Relaxed structures from a DFT study of Pt on Si's site next to interstitial Na in Si (Fd-3m)

They can include metastable forms and reference structures, such as a clean host or a free molecule. Learned potentials proposed many of the starting structures, and made any amorphous part.

A periodic cell (NaPtSi215, net moment 1 μB), relaxed in HSE06:
217
Lattice="16.3327 0 0 0 0 16.3327 0 -16.3327 0" pbc="T T T"
Si 6.08 -4.703 0.647
Si 6.132 -15.696 0.684
Si 11.561 -15.697 0.676
Si 0.681 -15.641 0.68
Si 8.847 -12.953 0.68
Si 3.408 -12.933 0.68
Si 14.286 -12.933 0.68
Si 0.681 -10.211 0.68
Si 6.13 -10.214 0.68
Si 11.564 -10.214 0.681
Si 3.399 -7.484 0.676
Si 8.847 -7.492 0.68
Si 14.295 -7.484 0.685
Si 0.681 -4.767 0.68
Na 8.847 -4.668 0.681
Si 11.615 -4.704 0.714
Si 3.387 -2.034 0.675
Pt 8.849 -2.028 0.682
Si 14.307 -2.034 0.686
Si 4.77 -14.305 2.032
Si 10.203 -14.327 2.036
Si 15.66 -14.277 2.043
Si 2.045 -11.57 2.039
Si 7.49 -11.581 2.037
Si 12.923 -11.577 2.042
Si 4.755 -8.856 2.032
Si 15.652 -8.854 2.042
Si 10.211 -8.845 2.045
Si 2.037 -6.131 2.042
Si 15.66 -3.403 2.044
Si 2.036 -0.673 2.041
Si 7.413 -6.144 2.116
Si 12.942 -6.118 2.051
Si 4.736 -3.39 2.052
Si 7.462 -0.756 2.054
Si 12.96 -0.668 2.056
Si 10.33 -3.162 2.153
Si 8.841 -15.702 3.387
Si 3.402 -15.649 3.401
Si 14.311 -15.636 3.407
Si 0.685 -12.922 3.404
Si 6.131 -12.946 3.396
Si 11.56 -12.949 3.393
Si 3.405 -10.215 3.401
Si 8.848 -10.214 3.397
Si 14.285 -10.212 3.401
Si 0.683 -7.496 3.403
Si 6.08 -7.519 3.447
Si 11.57 -7.476 3.403
Si 3.389 -4.766 3.404
Si 14.311 -4.766 3.414
Si 8.883 -4.7 3.444
Si 0.683 -2.038 3.405
Si 6.092 -2.049 3.433
Si 11.712 -1.997 3.543
Si 2.044 -14.286 4.762
Si 7.496 -14.308 4.753
Si 12.932 -14.289 4.765
Si 4.772 -11.578 4.756
Si 10.209 -11.577 4.757
Si 15.651 -11.566 4.764
Si 2.045 -8.853 4.763
Si 7.496 -8.856 4.772
Si 12.928 -8.845 4.762
Si 4.747 -6.115 4.781
Si 10.218 -6.116 4.773
Si 15.663 -6.134 4.768
Si 2.037 -3.401 4.768
Si 7.477 -3.389 4.788
Si 13.007 -3.42 4.84
Si 4.744 -0.673 4.782
Si 10.222 -0.669 4.79
Si 15.661 -0.676 4.769
Si 0.686 -15.646 6.125
Si 6.126 -15.65 6.124
Si 11.573 -15.637 6.142
Si 3.406 -12.928 6.122
Si 8.847 -12.935 6.118
Si 14.291 -12.927 6.125
Si 0.681 -10.209 6.125
Si 6.126 -10.215 6.123
Si 11.568 -10.212 6.119
Si 3.396 -7.491 6.131
Si 8.852 -7.483 6.127
Si 14.292 -7.488 6.125
Si 0.683 -4.765 6.129
Si 6.124 -4.765 6.137
Si 11.581 -4.765 6.144
Si 3.393 -2.042 6.135
Si 8.853 -2.034 6.139
Si 14.333 -2.033 6.167
Si 4.766 -14.286 7.483
Si 10.21 -14.278 7.492
Si 15.652 -14.289 7.485
Si 2.043 -11.57 7.485
Si 7.489 -11.571 7.481
Si 12.93 -11.566 7.485
Si 4.765 -8.853 7.482
Si 10.209 -8.853 7.484
Si 15.653 -8.848 7.486
Si 2.04 -6.127 7.488
Si 7.486 -6.13 7.49
Si 12.935 -6.133 7.496
Si 4.76 -3.401 7.489
Si 10.211 -3.402 7.493
Si 15.671 -3.405 7.505
Si 2.038 -0.676 7.489
Si 7.487 -0.673 7.49
Si 12.935 -0.676 7.493
Si 3.403 -15.646 8.842
Si 8.847 -15.641 8.846
Si 0.681 -12.93 8.847
Si 6.124 -12.922 8.842
Si 3.402 -10.209 8.846
Si 8.847 -10.212 8.847
Si 14.292 -10.209 8.847
Si 0.681 -7.487 8.847
Si 6.124 -7.495 8.844
Si 11.57 -7.496 8.849
Si 3.4 -4.765 8.844
Si 8.847 -4.766 8.847
Si 14.295 -4.765 8.849
Si 0.681 -2.037 8.847
Si 6.123 -2.038 8.844
Si 11.571 -2.038 8.849
Si 14.291 -15.646 8.851
Si 11.57 -12.922 8.851
Si 2.042 -14.289 10.208
Si 7.485 -14.278 10.201
Si 12.928 -14.286 10.21
Si 4.764 -11.566 10.208
Si 10.206 -11.571 10.211
Si 15.652 -11.57 10.208
Si 7.485 -8.852 10.209
Si 12.93 -8.853 10.211
Si 2.041 -8.848 10.207
Si 4.76 -6.133 10.197
Si 10.208 -6.13 10.204
Si 15.654 -6.127 10.206
Si 2.023 -3.405 10.189
Si 7.483 -3.402 10.2
Si 12.934 -3.401 10.204
Si 4.759 -0.676 10.2
Si 10.208 -0.673 10.203
Si 15.656 -0.676 10.204
Si 6.113 -4.765 11.55
Si 3.361 -2.033 11.527
Si 0.675 -15.646 11.568
Si 6.121 -15.637 11.551
Si 11.568 -15.65 11.569
Si 3.403 -12.927 11.568
Si 8.847 -12.934 11.575
Si 14.288 -12.927 11.571
Si 0.68 -10.209 11.568
Si 6.126 -10.211 11.574
Si 11.568 -10.215 11.57
Si 3.402 -7.488 11.568
Si 8.842 -7.482 11.566
Si 14.298 -7.491 11.562
Si 0.679 -4.765 11.565
Si 11.57 -4.765 11.556
Si 8.842 -2.033 11.554
Si 14.302 -2.041 11.558
Si 4.762 -14.289 12.928
Si 10.198 -14.307 12.939
Si 15.65 -14.286 12.931
Si 2.043 -11.566 12.929
Si 7.485 -11.576 12.936
Si 12.922 -11.578 12.937
Si 10.198 -8.856 12.921
Si 15.649 -8.853 12.93
Si 4.766 -8.845 12.931
Si 2.031 -6.133 12.925
Si 7.476 -6.114 12.921
Si 12.948 -6.115 12.913
Si 4.688 -3.419 12.854
Si 10.218 -3.388 12.904
Si 15.657 -3.401 12.925
Si 2.033 -0.676 12.924
Si 7.472 -0.668 12.903
Si 12.95 -0.673 12.911
Si 11.614 -7.519 14.246
Si 5.983 -1.996 14.151
Si 8.853 -15.7 14.305
Si 3.383 -15.636 14.285
Si 14.292 -15.649 14.292
Si 0.676 -12.921 14.29
Si 6.134 -12.949 14.3
Si 11.563 -12.946 14.297
Si 3.409 -10.211 14.292
Si 8.847 -10.213 14.296
Si 14.289 -10.215 14.292
Si 0.679 -7.496 14.29
Si 6.124 -7.476 14.29
Si 3.383 -4.765 14.279
Si 14.305 -4.766 14.289
Si 8.812 -4.699 14.25
Si 0.678 -2.038 14.289
Si 11.602 -2.049 14.26
Si 7.366 -3.158 15.542
Si 7.483 -8.845 15.649
Si 4.753 -6.117 15.642
Si 10.282 -6.144 15.578
Si 2.034 -3.402 15.649
Si 12.958 -3.39 15.642
Si 10.23 -0.755 15.637
Si 4.733 -0.667 15.637
Si 2.034 -14.277 15.65
Si 7.491 -14.327 15.657
Si 12.923 -14.306 15.661
Si 4.771 -11.576 15.651
Si 10.204 -11.581 15.656
Si 15.649 -11.57 15.654
Si 2.043 -8.853 15.651
Si 12.939 -8.856 15.662
Si 15.657 -6.131 15.651
Si 15.658 -0.673 15.652
